Relaxed structures from a DFT study of an adlayer of TaCp on Al-terminated Al3Ta(110)

They can include metastable forms and reference structures, such as a clean host or a free molecule. Learned potentials proposed many of the starting structures, and made any amorphous part.

A slab (Al66C5H5Ta19), relaxed in rev-vdW-DF2 with the first 48 atoms held:
95
Lattice="10.8783 0 0 -2.7196 12.8247 0 0 0 27.5" pbc="T T F"
Al 1.36 2.138 6
Al 4.079 2.138 6
Al 6.799 2.138 6
Al 9.518 2.138 6
Al -1.36 6.412 6
Al 1.36 6.412 6
Al 4.079 6.412 6
Al 6.799 6.412 6
Al -1.36 10.687 6
Al 1.36 10.687 6
Al 4.079 10.687 6
Al 6.799 10.687 6
Al 0 0 7.36
Ta 2.72 0 7.36
Al 5.439 0 7.36
Ta 8.159 0 7.36
Ta 0 4.275 7.36
Al 2.72 4.275 7.36
Ta 5.439 4.275 7.36
Al 8.159 4.275 7.36
Al 0 8.55 7.36
Ta 2.72 8.55 7.36
Al 5.439 8.55 7.36
Ta 8.159 8.55 7.36
Al 1.36 2.138 8.72
Al 4.079 2.138 8.72
Al 6.799 2.138 8.72
Al 9.518 2.138 8.72
Al -1.36 6.412 8.72
Al 1.36 6.412 8.72
Al 4.079 6.412 8.72
Al 6.799 6.412 8.72
Al -1.36 10.687 8.72
Al 1.36 10.687 8.72
Al 4.079 10.687 8.72
Al 6.799 10.687 8.72
Ta 0 0 10.079
Al 2.72 0 10.079
Ta 5.439 0 10.079
Al 8.159 0 10.079
Al 0 4.275 10.079
Ta 2.72 4.275 10.079
Al 5.439 4.275 10.079
Ta 8.159 4.275 10.079
Ta 0 8.55 10.079
Al 2.72 8.55 10.079
Ta 5.439 8.55 10.079
Al 8.159 8.55 10.079
Al 1.359 2.133 11.415
Al 4.08 2.138 11.415
Al 6.8 2.142 11.416
Al 9.519 2.138 11.416
Al -1.358 6.409 11.439
Al 1.361 6.411 11.408
Al 4.078 6.41 11.407
Al 6.796 6.409 11.439
Al -1.358 10.69 11.44
Al 1.361 10.689 11.407
Al 4.078 10.69 11.408
Al 6.797 10.691 11.439
Ta 8.157 8.549 12.633
Ta 0 4.282 12.803
Ta 5.439 4.29 12.799
Ta 2.72 8.55 12.795
Ta 0.002 12.81 12.798
Ta 5.441 12.817 12.803
Al 5.439 0.007 12.998
Al 2.721 4.269 12.999
Al 8.159 4.29 13.012
Al -0.015 8.548 13.008
Al 5.452 8.552 13.001
Al 8.16 12.811 13.008
Al 1.365 2.137 14.057
Al 4.08 2.138 14.053
Al 6.797 2.138 14.057
Al 9.519 2.138 14.058
Al 1.374 6.407 14.052
Al 4.068 6.408 14.051
Al 1.374 10.693 14.051
Al 4.068 10.694 14.052
Al -1.351 6.406 14.167
Al 6.795 6.413 14.162
Al -1.35 10.694 14.168
Al 6.795 10.691 14.167
Ta 8.171 8.549 15.338
H -1.408 6.637 17.435
H 6.757 6.72 17.426
C 8.858 7.533 17.386
C 7.423 7.576 17.379
C -1.546 8.879 17.436
C 7.031 8.95 17.425
H 6.009 9.321 17.447
H -0.503 9.187 17.459
C 8.208 9.748 17.472
H 8.243 10.833 17.521

A slab (Al66C5H5Ta19), relaxed in rev-vdW-DF2 with the first 48 atoms held:
95
Lattice="10.8783 0 0 -2.7196 12.8247 0 0 0 27.5" pbc="T T F"
Al 1.36 2.138 6
Al 4.079 2.138 6
Al 6.799 2.138 6
Al 9.518 2.138 6
Al -1.36 6.412 6
Al 1.36 6.412 6
Al 4.079 6.412 6
Al 6.799 6.412 6
Al -1.36 10.687 6
Al 1.36 10.687 6
Al 4.079 10.687 6
Al 6.799 10.687 6
Al 0 0 7.36
Ta 2.72 0 7.36
Al 5.439 0 7.36
Ta 8.159 0 7.36
Ta 0 4.275 7.36
Al 2.72 4.275 7.36
Ta 5.439 4.275 7.36
Al 8.159 4.275 7.36
Al 0 8.55 7.36
Ta 2.72 8.55 7.36
Al 5.439 8.55 7.36
Ta 8.159 8.55 7.36
Al 1.36 2.138 8.72
Al 4.079 2.138 8.72
Al 6.799 2.138 8.72
Al 9.518 2.138 8.72
Al -1.36 6.412 8.72
Al 1.36 6.412 8.72
Al 4.079 6.412 8.72
Al 6.799 6.412 8.72
Al -1.36 10.687 8.72
Al 1.36 10.687 8.72
Al 4.079 10.687 8.72
Al 6.799 10.687 8.72
Ta 0 0 10.079
Al 2.72 0 10.079
Ta 5.439 0 10.079
Al 8.159 0 10.079
Al 0 4.275 10.079
Ta 2.72 4.275 10.079
Al 5.439 4.275 10.079
Ta 8.159 4.275 10.079
Ta 0 8.55 10.079
Al 2.72 8.55 10.079
Ta 5.439 8.55 10.079
Al 8.159 8.55 10.079
Al 1.36 2.138 11.408
Al 4.083 2.142 11.415
Al 6.799 2.138 11.417
Al 9.515 2.134 11.415
Al -1.359 6.417 11.408
Al 1.359 6.417 11.408
Al 4.071 6.399 11.45
Al -1.359 10.683 11.408
Al 1.359 10.683 11.407
Al 6.807 10.701 11.448
Al 6.808 6.398 11.45
Al 4.07 10.702 11.451
Al 5.44 8.55 12.704
Ta 2.718 0.006 12.791
Ta 8.159 0.013 12.791
Ta 0.002 4.269 12.791
Ta 5.439 4.262 12.791
Ta 2.709 8.549 12.79
Ta 8.169 8.551 12.79
Al 2.731 4.3 13.026
Al 8.149 4.301 13.024
Al -0.001 8.55 13.026
Al 2.729 12.799 13.024
Al 8.149 12.802 13.025
Al 1.36 2.138 14.04
Al 4.081 2.138 14.046
Al 9.517 2.138 14.046
Al -1.351 6.416 14.039
Al 1.348 6.414 14.038
Al -1.349 10.687 14.038
Al 1.35 10.683 14.038
Al 6.799 2.138 14.05
Al 4.104 6.459 14.169
Al 6.775 6.453 14.168
Al 4.101 10.643 14.17
Al 6.773 10.649 14.164
Ta 5.448 8.555 15.332
H 3.577 7.269 17.415
C 5.821 7.402 17.416
C 4.473 7.88 17.368
C 6.686 8.528 17.425
H 7.773 8.493 17.413
C 4.518 9.315 17.353
C 5.895 9.709 17.389
H 3.662 9.983 17.4
H 6.267 10.729 17.427
H 6.126 6.36 17.462

A slab (Al66C5H5Ta19), relaxed in rev-vdW-DF2 with the first 48 atoms held:
95
Lattice="10.8783 0 0 -2.7196 12.8247 0 0 0 27.5" pbc="T T F"
Al 1.36 2.138 6
Al 4.079 2.138 6
Al 6.799 2.138 6
Al 9.518 2.138 6
Al -1.36 6.412 6
Al 1.36 6.412 6
Al 4.079 6.412 6
Al 6.799 6.412 6
Al -1.36 10.687 6
Al 1.36 10.687 6
Al 4.079 10.687 6
Al 6.799 10.687 6
Al 0 0 7.36
Ta 2.72 0 7.36
Al 5.439 0 7.36
Ta 8.159 0 7.36
Ta 0 4.275 7.36
Al 2.72 4.275 7.36
Ta 5.439 4.275 7.36
Al 8.159 4.275 7.36
Al 0 8.55 7.36
Ta 2.72 8.55 7.36
Al 5.439 8.55 7.36
Ta 8.159 8.55 7.36
Al 1.36 2.138 8.72
Al 4.079 2.138 8.72
Al 6.799 2.138 8.72
Al 9.518 2.138 8.72
Al -1.36 6.412 8.72
Al 1.36 6.412 8.72
Al 4.079 6.412 8.72
Al 6.799 6.412 8.72
Al -1.36 10.687 8.72
Al 1.36 10.687 8.72
Al 4.079 10.687 8.72
Al 6.799 10.687 8.72
Ta 0 0 10.079
Al 2.72 0 10.079
Ta 5.439 0 10.079
Al 8.159 0 10.079
Al 0 4.275 10.079
Ta 2.72 4.275 10.079
Al 5.439 4.275 10.079
Ta 8.159 4.275 10.079
Ta 0 8.55 10.079
Al 2.72 8.55 10.079
Ta 5.439 8.55 10.079
Al 8.159 8.55 10.079
Al 1.36 2.133 11.415
Al 4.081 2.138 11.415
Al 6.801 2.142 11.416
Al 9.519 2.137 11.416
Al -1.358 6.41 11.44
Al 1.361 6.411 11.408
Al 4.077 6.41 11.406
Al 6.797 6.409 11.439
Al -1.357 10.689 11.44
Al 1.361 10.688 11.407
Al 4.077 10.69 11.408
Al 6.797 10.692 11.438
Ta 8.154 8.55 12.633
Ta 0.002 4.282 12.801
Ta 5.441 4.29 12.8
Ta 2.719 8.55 12.795
Ta 0.004 12.81 12.797
Ta 5.442 12.817 12.804
Al 5.441 0.006 12.999
Al 2.723 4.268 12.998
Al 8.16 4.289 13.008
Al -0.018 8.547 13.016
Al 5.449 8.552 12.993
Al -2.717 12.809 13.011
Al 1.366 2.136 14.056
Al 4.082 2.138 14.053
Al 6.799 2.137 14.058
Al 9.522 2.137 14.058
Al 1.376 6.404 14.052
Al 4.07 6.408 14.05
Al 1.376 10.693 14.051
Al 4.071 10.692 14.052
Al -1.345 6.396 14.174
Al 6.8 6.418 14.161
Al -1.345 10.699 14.17
Al 6.801 10.682 14.161
Ta 8.199 8.55 15.338
H 6.132 7.548 17.436
C 7.108 8.026 17.408
C -1.489 8.342 17.449
C 7.356 9.436 17.374
C 8.777 9.629 17.402
H 6.603 10.217 17.421
H 8.516 6.282 17.512
C 8.365 7.357 17.464
H -0.419 8.147 17.467
H -1.587 10.584 17.451

A slab (Al66C5H5Ta19), relaxed in rev-vdW-DF2 with the first 48 atoms held:
95
Lattice="10.8783 0 0 -2.7196 12.8247 0 0 0 27.5" pbc="T T F"
Al 1.36 2.138 6
Al 4.079 2.138 6
Al 6.799 2.138 6
Al 9.518 2.138 6
Al -1.36 6.412 6
Al 1.36 6.412 6
Al 4.079 6.412 6
Al 6.799 6.412 6
Al -1.36 10.687 6
Al 1.36 10.687 6
Al 4.079 10.687 6
Al 6.799 10.687 6
Al 0 0 7.36
Ta 2.72 0 7.36
Al 5.439 0 7.36
Ta 8.159 0 7.36
Ta 0 4.275 7.36
Al 2.72 4.275 7.36
Ta 5.439 4.275 7.36
Al 8.159 4.275 7.36
Al 0 8.55 7.36
Ta 2.72 8.55 7.36
Al 5.439 8.55 7.36
Ta 8.159 8.55 7.36
Al 1.36 2.138 8.72
Al 4.079 2.138 8.72
Al 6.799 2.138 8.72
Al 9.518 2.138 8.72
Al -1.36 6.412 8.72
Al 1.36 6.412 8.72
Al 4.079 6.412 8.72
Al 6.799 6.412 8.72
Al -1.36 10.687 8.72
Al 1.36 10.687 8.72
Al 4.079 10.687 8.72
Al 6.799 10.687 8.72
Ta 0 0 10.079
Al 2.72 0 10.079
Ta 5.439 0 10.079
Al 8.159 0 10.079
Al 0 4.275 10.079
Ta 2.72 4.275 10.079
Al 5.439 4.275 10.079
Ta 8.159 4.275 10.079
Ta 0 8.55 10.079
Al 2.72 8.55 10.079
Ta 5.439 8.55 10.079
Al 8.159 8.55 10.079
Al 1.36 2.133 11.415
Al 4.081 2.138 11.415
Al 6.801 2.142 11.416
Al 9.52 2.137 11.416
Al -1.358 6.41 11.441
Al 1.36 6.412 11.408
Al 4.077 6.409 11.406
Al 6.796 6.408 11.438
Al -1.358 10.689 11.441
Al 1.36 10.688 11.407
Al 4.077 10.69 11.408
Al 6.797 10.692 11.437
Ta 8.151 8.55 12.633
Ta 0.003 4.281 12.801
Ta 5.442 4.29 12.8
Ta 2.718 8.55 12.795
Ta 0.005 12.811 12.797
Ta 5.443 12.817 12.804
Al 5.442 0.007 12.999
Al 2.724 4.268 12.999
Al 8.162 4.289 13.009
Al -0.02 8.548 13.023
Al 5.447 8.552 12.987
Al -2.716 12.809 13.011
Al 4.072 6.409 14.05
Al 1.367 2.137 14.056
Al 4.084 2.138 14.053
Al 6.8 2.138 14.058
Al 9.523 2.138 14.058
Al 1.378 6.404 14.052
Al 1.379 10.694 14.051
Al 4.073 10.692 14.051
Al -1.341 6.392 14.177
Al 6.804 6.422 14.158
Al -1.341 10.705 14.173
Al 6.804 10.678 14.159
Ta 8.218 8.549 15.337
H 6.265 7.327 17.421
C 8.51 7.377 17.448
C 7.184 7.905 17.388
C 7.28 9.335 17.373
C 8.67 9.679 17.421
H 6.448 10.032 17.415
H 8.777 6.325 17.499
H -0.374 8.393 17.479
C -1.46 8.47 17.459
H -1.799 10.684 17.471

A slab (Al66C5H5Ta19), relaxed in rev-vdW-DF2 with the first 48 atoms held:
95
Lattice="10.8783 0 0 -2.7196 12.8247 0 0 0 27.5" pbc="T T F"
Al 1.36 2.138 6
Al 4.079 2.138 6
Al 6.799 2.138 6
Al 9.518 2.138 6
Al -1.36 6.412 6
Al 1.36 6.412 6
Al 4.079 6.412 6
Al 6.799 6.412 6
Al -1.36 10.687 6
Al 1.36 10.687 6
Al 4.079 10.687 6
Al 6.799 10.687 6
Al 0 0 7.36
Ta 2.72 0 7.36
Al 5.439 0 7.36
Ta 8.159 0 7.36
Ta 0 4.275 7.36
Al 2.72 4.275 7.36
Ta 5.439 4.275 7.36
Al 8.159 4.275 7.36
Al 0 8.55 7.36
Ta 2.72 8.55 7.36
Al 5.439 8.55 7.36
Ta 8.159 8.55 7.36
Al 1.36 2.138 8.72
Al 4.079 2.138 8.72
Al 6.799 2.138 8.72
Al 9.518 2.138 8.72
Al -1.36 6.412 8.72
Al 1.36 6.412 8.72
Al 4.079 6.412 8.72
Al 6.799 6.412 8.72
Al -1.36 10.687 8.72
Al 1.36 10.687 8.72
Al 4.079 10.687 8.72
Al 6.799 10.687 8.72
Ta 0 0 10.079
Al 2.72 0 10.079
Ta 5.439 0 10.079
Al 8.159 0 10.079
Al 0 4.275 10.079
Ta 2.72 4.275 10.079
Al 5.439 4.275 10.079
Ta 8.159 4.275 10.079
Ta 0 8.55 10.079
Al 2.72 8.55 10.079
Ta 5.439 8.55 10.079
Al 8.159 8.55 10.079
Al 1.36 2.137 11.408
Al 4.083 2.142 11.415
Al 6.799 2.138 11.417
Al 9.515 2.133 11.415
Al -1.359 6.417 11.407
Al 1.359 6.417 11.408
Al 4.071 6.399 11.448
Al -1.359 10.683 11.408
Al 1.359 10.683 11.407
Al 6.807 10.701 11.448
Al 6.808 6.398 11.45
Al 4.07 10.702 11.45
Al 5.439 8.55 12.703
Ta 2.718 0.005 12.791
Ta 8.159 0.013 12.792
Ta 0.002 4.269 12.791
Ta 5.439 4.262 12.79
Ta 2.709 8.549 12.79
Ta 8.169 8.551 12.79
Al 2.731 4.299 13.026
Al 8.149 4.301 13.024
Al 0 8.55 13.026
Al 2.729 12.799 13.024
Al 8.149 12.801 13.025
Al 1.36 2.138 14.04
Al 4.081 2.138 14.046
Al 9.517 2.138 14.046
Al -1.351 6.416 14.038
Al 1.348 6.413 14.038
Al -1.349 10.686 14.038
Al 1.35 10.683 14.038
Al 6.798 2.138 14.05
Al 4.105 6.457 14.167
Al 6.775 6.456 14.169
Al 4.1 10.646 14.169
Al 6.774 10.648 14.166
Ta 5.44 8.563 15.331
C 4.694 9.542 17.336
C 6.132 9.588 17.34
H 3.287 7.791 17.416
H 7.65 7.934 17.414
C 4.307 8.166 17.401
C 6.607 8.242 17.408
H 4.027 10.397 17.388
H 6.743 10.485 17.388
H 5.521 6.286 17.501
C 5.485 7.371 17.452

A slab (Al66C10H10Ta20), relaxed in rev-vdW-DF2 with the first 48 atoms held:
106
Lattice="10.8783 0 0 -2.7196 12.8247 0 0 0 27.5" pbc="T T F"
Al 1.36 2.138 6
Al 4.079 2.138 6
Al 6.799 2.138 6
Al 9.518 2.138 6
Al -1.36 6.412 6
Al 1.36 6.412 6
Al 4.079 6.412 6
Al 6.799 6.412 6
Al -1.36 10.687 6
Al 1.36 10.687 6
Al 4.079 10.687 6
Al 6.799 10.687 6
Al 0 0 7.36
Ta 2.72 0 7.36
Al 5.439 0 7.36
Ta 8.159 0 7.36
Ta 0 4.275 7.36
Al 2.72 4.275 7.36
Ta 5.439 4.275 7.36
Al 8.159 4.275 7.36
Al 0 8.55 7.36
Ta 2.72 8.55 7.36
Al 5.439 8.55 7.36
Ta 8.159 8.55 7.36
Al 1.36 2.138 8.72
Al 4.079 2.138 8.72
Al 6.799 2.138 8.72
Al 9.518 2.138 8.72
Al -1.36 6.412 8.72
Al 1.36 6.412 8.72
Al 4.079 6.412 8.72
Al 6.799 6.412 8.72
Al -1.36 10.687 8.72
Al 1.36 10.687 8.72
Al 4.079 10.687 8.72
Al 6.799 10.687 8.72
Ta 0 0 10.079
Al 2.72 0 10.079
Ta 5.439 0 10.079
Al 8.159 0 10.079
Al 0 4.275 10.079
Ta 2.72 4.275 10.079
Al 5.439 4.275 10.079
Ta 8.159 4.275 10.079
Ta 0 8.55 10.079
Al 2.72 8.55 10.079
Ta 5.439 8.55 10.079
Al 8.159 8.55 10.079
Al 1.364 2.141 11.397
Al 4.084 2.145 11.435
Al 9.525 2.126 11.421
Al -1.353 6.425 11.426
Al 1.363 6.408 11.398
Al 4.084 6.404 11.425
Al -1.366 10.684 11.415
Al 1.355 10.69 11.408
Al 4.077 10.691 11.413
Al 6.795 10.685 11.417
Al 6.797 2.121 11.474
Al 6.795 6.431 11.476
Ta 5.458 4.272 12.732
Al 8.175 4.281 12.732
Ta 2.717 0.006 12.79
Ta 0.015 4.275 12.787
Ta 2.713 8.547 12.791
Ta 8.149 8.559 12.782
Ta 5.425 12.812 12.786
Al 5.442 0.016 13.005
Al 10.862 0.002 13.002
Al 2.729 4.273 13.024
Al -0.019 8.549 13.006
Al 5.445 8.536 13.002
Al 1.336 2.124 14.019
Al 1.336 6.43 14.019
Al 1.349 10.689 14.045
Al 4.058 2.088 14.134
Al 9.446 2.152 14.093
Al 9.45 6.399 14.114
Al 4.063 6.462 14.111
Al -1.374 10.685 14.051
Al 4.071 10.683 14.051
Al 6.789 10.691 14.058
Al 6.806 2.135 14.28
Al 6.816 6.418 14.289
Ta 8.127 4.259 15.432
Ta 5.215 4.292 15.473
H 2.24 3.952 16.171
H 0.229 4.543 16.253
C 3.159 4.149 16.718
H 10.05 2.113 16.797
C -0.714 4.356 16.752
H 3.216 6.393 16.817
C 9.584 3.079 16.987
C 3.692 5.436 17.015
H 3.854 2.087 17.282
C 4.027 3.16 17.27
C 9.278 5.351 17.253
H 9.459 6.423 17.273
C 8.332 3.281 17.633
C 4.909 5.244 17.724
C 8.145 4.683 17.803
C 5.113 3.844 17.886
H 7.669 2.486 17.959
H 5.54 6.046 18.097
H 7.333 5.166 18.33
H 5.914 3.376 18.444

A slab (Al66C10H10Ta20), relaxed in rev-vdW-DF2 with the first 48 atoms held:
106
Lattice="10.8783 0 0 -2.7196 12.8247 0 0 0 27.5" pbc="T T F"
Al 1.36 2.138 6
Al 4.079 2.138 6
Al 6.799 2.138 6
Al 9.518 2.138 6
Al -1.36 6.412 6
Al 1.36 6.412 6
Al 4.079 6.412 6
Al 6.799 6.412 6
Al -1.36 10.687 6
Al 1.36 10.687 6
Al 4.079 10.687 6
Al 6.799 10.687 6
Al 0 0 7.36
Ta 2.72 0 7.36
Al 5.439 0 7.36
Ta 8.159 0 7.36
Ta 0 4.275 7.36
Al 2.72 4.275 7.36
Ta 5.439 4.275 7.36
Al 8.159 4.275 7.36
Al 0 8.55 7.36
Ta 2.72 8.55 7.36
Al 5.439 8.55 7.36
Ta 8.159 8.55 7.36
Al 1.36 2.138 8.72
Al 4.079 2.138 8.72
Al 6.799 2.138 8.72
Al 9.518 2.138 8.72
Al -1.36 6.412 8.72
Al 1.36 6.412 8.72
Al 4.079 6.412 8.72
Al 6.799 6.412 8.72
Al -1.36 10.687 8.72
Al 1.36 10.687 8.72
Al 4.079 10.687 8.72
Al 6.799 10.687 8.72
Ta 0 0 10.079
Al 2.72 0 10.079
Ta 5.439 0 10.079
Al 8.159 0 10.079
Al 0 4.275 10.079
Ta 2.72 4.275 10.079
Al 5.439 4.275 10.079
Ta 8.159 4.275 10.079
Ta 0 8.55 10.079
Al 2.72 8.55 10.079
Ta 5.439 8.55 10.079
Al 8.159 8.55 10.079
Al 1.363 2.142 11.397
Al 4.083 2.146 11.425
Al 9.525 2.123 11.43
Al -1.354 6.423 11.418
Al 1.363 6.408 11.398
Al 4.083 6.405 11.434
Al -1.367 10.684 11.414
Al 1.355 10.69 11.409
Al 4.077 10.69 11.413
Al 6.794 10.685 11.417
Al 6.795 2.119 11.474
Al 6.796 6.43 11.474
Ta 5.456 4.273 12.731
Al 8.173 4.267 12.732
Ta 2.715 0.008 12.789
Ta 0.013 4.279 12.787
Ta 2.712 8.548 12.792
Ta 8.148 8.56 12.782
Ta 5.424 12.812 12.786
Al 5.442 0.011 13.004
Al 10.86 0.004 13.003
Al 2.728 4.277 13.023
Al 5.442 8.531 13.003
Al -0.019 8.55 13.006
Al 1.331 2.124 14.021
Al 1.338 6.429 14.019
Al 1.347 10.69 14.046
Al 4.059 2.085 14.109
Al 9.45 2.152 14.123
Al 9.442 6.399 14.087
Al 4.058 6.459 14.134
Al -1.374 10.688 14.05
Al 4.071 10.683 14.051
Al 6.786 10.691 14.056
Al 6.816 2.13 14.289
Al 6.801 6.413 14.277
Ta 8.12 4.298 15.432
Ta 5.21 4.249 15.47
H 2.23 4.53 16.146
H 0.218 4.065 16.263
C 3.148 4.359 16.704
H 3.253 2.117 16.826
C -0.727 4.249 16.759
H -0.866 6.492 16.769
C 3.707 3.087 17.016
C 9.556 5.524 16.971
H 9.469 2.184 17.313
C 9.276 3.253 17.275
C 3.989 5.372 17.253
H 3.791 6.441 17.255
C 8.305 5.319 17.618
C 4.916 3.312 17.73
C 8.134 3.918 17.812
C 5.087 4.718 17.879
H 7.632 6.111 17.929
H 5.562 2.528 18.113
H 7.327 3.435 18.346
H 5.876 5.21 18.435

A slab (Al66C15H15Ta21), relaxed in rev-vdW-DF2 with the first 48 atoms held:
117
Lattice="10.8783 0 0 -2.7196 12.8247 0 0 0 27.5" pbc="T T F"
Al 1.36 2.138 6
Al 4.079 2.138 6
Al 6.799 2.138 6
Al 9.518 2.138 6
Al -1.36 6.412 6
Al 1.36 6.412 6
Al 4.079 6.412 6
Al 6.799 6.412 6
Al -1.36 10.687 6
Al 1.36 10.687 6
Al 4.079 10.687 6
Al 6.799 10.687 6
Al 0 0 7.36
Ta 2.72 0 7.36
Al 5.439 0 7.36
Ta 8.159 0 7.36
Ta 0 4.275 7.36
Al 2.72 4.275 7.36
Ta 5.439 4.275 7.36
Al 8.159 4.275 7.36
Al 0 8.55 7.36
Ta 2.72 8.55 7.36
Al 5.439 8.55 7.36
Ta 8.159 8.55 7.36
Al 1.36 2.138 8.72
Al 4.079 2.138 8.72
Al 6.799 2.138 8.72
Al 9.518 2.138 8.72
Al -1.36 6.412 8.72
Al 1.36 6.412 8.72
Al 4.079 6.412 8.72
Al 6.799 6.412 8.72
Al -1.36 10.687 8.72
Al 1.36 10.687 8.72
Al 4.079 10.687 8.72
Al 6.799 10.687 8.72
Ta 0 0 10.079
Al 2.72 0 10.079
Ta 5.439 0 10.079
Al 8.159 0 10.079
Al 0 4.275 10.079
Ta 2.72 4.275 10.079
Al 5.439 4.275 10.079
Ta 8.159 4.275 10.079
Ta 0 8.55 10.079
Al 2.72 8.55 10.079
Ta 5.439 8.55 10.079
Al 8.159 8.55 10.079
Al 9.518 2.124 11.428
Al 1.358 2.151 11.396
Al 4.081 2.151 11.415
Al -1.353 6.425 11.417
Al 1.36 6.413 11.436
Al -1.368 10.678 11.408
Al 1.358 10.687 11.422
Al 4.075 10.688 11.442
Al 6.793 10.687 11.414
Al 6.788 2.117 11.475
Al 4.086 6.394 11.473
Al 6.799 6.421 11.472
Ta 5.449 4.273 12.748
Al 8.165 4.261 12.732
Ta 2.731 8.542 12.663
Ta 2.694 0.013 12.78
Ta 0.004 4.298 12.793
Ta 8.148 8.556 12.787
Ta 5.409 12.797 12.792
Al 5.435 0.004 12.982
Al 10.837 0.012 12.997
Al 2.721 4.318 13.048
Al 5.443 8.509 12.973
Al 0.002 8.57 13.068
Al 1.311 2.129 14.015
Al -1.434 10.713 14.046
Al 4.043 2.081 14.082
Al 9.449 2.143 14.115
Al 9.408 6.395 14.093
Al 6.762 10.688 14.057
Al 1.267 10.811 14.136
Al 1.302 6.42 14.158
Al 4.032 10.653 14.158
Al 6.813 2.11 14.28
Al 6.786 6.394 14.293
Al 4.023 6.527 14.299
Ta 8.129 4.264 15.437
Ta 2.373 8.725 15.363
Ta 5.234 4.173 15.496
H 0.251 4.131 16.192
H 2.288 4.402 16.271
H 3.29 1.914 16.689
C -0.687 4.236 16.724
C 3.214 4.159 16.788
H -0.943 6.462 16.843
C 3.767 2.855 16.954
C 9.536 5.465 17.016
H 1.005 11.008 17.063
H 9.631 2.11 17.177
C 9.38 3.168 17.198
H -0.146 8.579 17.207
C 1.53 10.063 17.176
C 0.92 8.779 17.3
C 4.085 5.095 17.416
C 2.938 9.896 17.37
H 3.679 10.689 17.404
H 3.924 6.16 17.498
C 1.932 7.824 17.59
C 3.183 8.511 17.62
C 4.998 2.993 17.655
C 8.31 5.158 17.673
C 8.217 3.74 17.789
H 1.769 6.765 17.773
H 4.158 8.086 17.843
H 5.649 2.171 17.936
C 5.184 4.372 17.95
H 7.604 5.895 18.041
H 7.443 3.182 18.299
H 5.983 4.798 18.543

A slab (Al66C15H15Ta21), relaxed in rev-vdW-DF2 with the first 48 atoms held:
117
Lattice="10.8783 0 0 -2.7196 12.8247 0 0 0 27.5" pbc="T T F"
Al 1.36 2.138 6
Al 4.079 2.138 6
Al 6.799 2.138 6
Al 9.518 2.138 6
Al -1.36 6.412 6
Al 1.36 6.412 6
Al 4.079 6.412 6
Al 6.799 6.412 6
Al -1.36 10.687 6
Al 1.36 10.687 6
Al 4.079 10.687 6
Al 6.799 10.687 6
Al 0 0 7.36
Ta 2.72 0 7.36
Al 5.439 0 7.36
Ta 8.159 0 7.36
Ta 0 4.275 7.36
Al 2.72 4.275 7.36
Ta 5.439 4.275 7.36
Al 8.159 4.275 7.36
Al 0 8.55 7.36
Ta 2.72 8.55 7.36
Al 5.439 8.55 7.36
Ta 8.159 8.55 7.36
Al 1.36 2.138 8.72
Al 4.079 2.138 8.72
Al 6.799 2.138 8.72
Al 9.518 2.138 8.72
Al -1.36 6.412 8.72
Al 1.36 6.412 8.72
Al 4.079 6.412 8.72
Al 6.799 6.412 8.72
Al -1.36 10.687 8.72
Al 1.36 10.687 8.72
Al 4.079 10.687 8.72
Al 6.799 10.687 8.72
Ta 0 0 10.079
Al 2.72 0 10.079
Ta 5.439 0 10.079
Al 8.159 0 10.079
Al 0 4.275 10.079
Ta 2.72 4.275 10.079
Al 5.439 4.275 10.079
Ta 8.159 4.275 10.079
Ta 0 8.55 10.079
Al 2.72 8.55 10.079
Ta 5.439 8.55 10.079
Al 8.159 8.55 10.079
Al 1.362 2.144 11.399
Al 4.082 2.143 11.433
Al 9.528 2.134 11.415
Al 1.372 6.396 11.446
Al 4.085 6.407 11.422
Al -1.374 10.698 11.444
Al 1.364 10.701 11.429
Al 4.079 10.685 11.406
Al 6.796 10.678 11.413
Al 6.799 2.124 11.47
Al -1.357 6.416 11.486
Al 6.795 6.44 11.484
Ta 5.454 4.27 12.727
Al -0.005 8.546 12.711
Ta 2.715 0.02 12.781
Ta 0.009 4.259 12.787
Al 8.178 4.323 12.759
Ta 2.729 8.55 12.788
Ta 8.156 8.56 12.801
Ta 5.426 12.81 12.777
Al 2.711 4.304 13.049
Al 5.456 8.523 13.031
Al 2.716 12.822 13.008
Al 8.149 12.808 13.019
Al 1.324 2.127 14.011
Al 4.085 10.682 14.033
Al 6.786 10.69 14.043
Al 4.041 2.071 14.125
Al 9.427 2.152 14.059
Al 4.069 6.463 14.101
Al -1.346 10.659 14.137
Al 1.343 10.678 14.111
Al 1.283 6.481 14.163
Al 6.782 2.116 14.254
Al 6.812 6.383 14.298
Al 9.463 6.471 14.357
Ta 0.049 8.656 15.34
Ta 8.062 4.188 15.458
Ta 5.161 4.257 15.462
H 2.164 4.116 16.104
H 0.13 4.413 16.34
H 10.004 1.905 16.607
C 3.084 4.211 16.677
C -0.812 4.146 16.805
C 9.509 2.836 16.884
H 3.318 6.435 16.871
C 3.715 5.437 17.039
H 1.33 10.983 17.023
C 0.796 10.042 17.128
H 3.599 2.078 17.156
C 3.86 3.132 17.193
C -0.629 9.885 17.229
H -1.362 10.686 17.223
H 2.455 8.552 17.321
C 9.151 5.05 17.412
C 1.389 8.764 17.354
C 8.245 2.934 17.533
H 9.292 6.113 17.541
C -0.893 8.505 17.511
C 0.358 7.82 17.595
H 8.997 8.082 17.669
H 7.589 2.097 17.753
C 4.991 3.695 17.847
C 4.904 5.114 17.75
H 0.508 6.765 17.808
C 8.031 4.3 17.869
H 5.595 5.843 18.163
H 5.75 3.129 18.374
H 7.216 4.701 18.453
